Relaxed structures from a DFT study of a free-standing (10-10) film of 6 cation layers cut from wurtzite (P63mc) ZnO; 2×1 cell, with 1 × (3 O replaced by 2 N) on each face per 34 Å² cell

They can include metastable forms, forms that only their symmetry keeps from distorting, and reference structures, such as a clean host or a free molecule. Many lattices were held, and may come from another functional. Learned potentials proposed many of the starting structures, and made any amorphous part.

A film (4 N, 18 O and 24 Zn atoms), relaxed in r2SCAN+rVV10:
46
Lattice="6.4613 0 0 0 5.2 0 0 0 29.3" pbc="T T F"
O 3.221 2.006 7.019
Zn 3.221 0.152 7.239
Zn 6.453 4.789 7.602
N 1.697 4.581 8.032
N 4.746 4.58 8.03
Zn 1.882 2.688 8.179
Zn 4.562 2.688 8.176
Zn 1.627 5.164 9.934
Zn 4.815 5.163 9.932
O 1.614 1.96 9.965
O 4.828 1.96 9.963
Zn 6.451 2.6 10.889
O 3.221 4.562 10.945
O 6.451 4.575 10.903
Zn 3.222 2.587 10.957
O 3.22 1.96 12.801
O 6.45 1.967 12.756
Zn 3.219 5.182 12.802
Zn 6.45 5.188 12.763
Zn 1.59 2.588 13.717
Zn 4.849 2.588 13.717
O 1.594 4.563 13.722
O 4.845 4.563 13.722
O 1.594 1.962 15.579
O 4.845 1.962 15.579
Zn 1.59 5.187 15.585
Zn 4.849 5.187 15.585
Zn 3.219 2.581 16.499
Zn 6.45 2.586 16.54
O 3.22 4.558 16.499
O 6.45 4.565 16.546
Zn 3.221 5.185 18.343
O 3.221 1.959 18.355
O 6.45 1.971 18.398
Zn 6.45 5.195 18.413
O 1.613 4.555 19.336
O 4.827 4.555 19.338
Zn 1.626 2.559 19.367
Zn 4.814 2.558 19.369
Zn 1.883 0.084 21.121
Zn 4.561 0.084 21.124
N 1.697 1.976 21.268
N 4.746 1.976 21.271
Zn 6.452 2.186 21.699
Zn 3.221 2.746 22.061
O 3.221 4.601 22.281
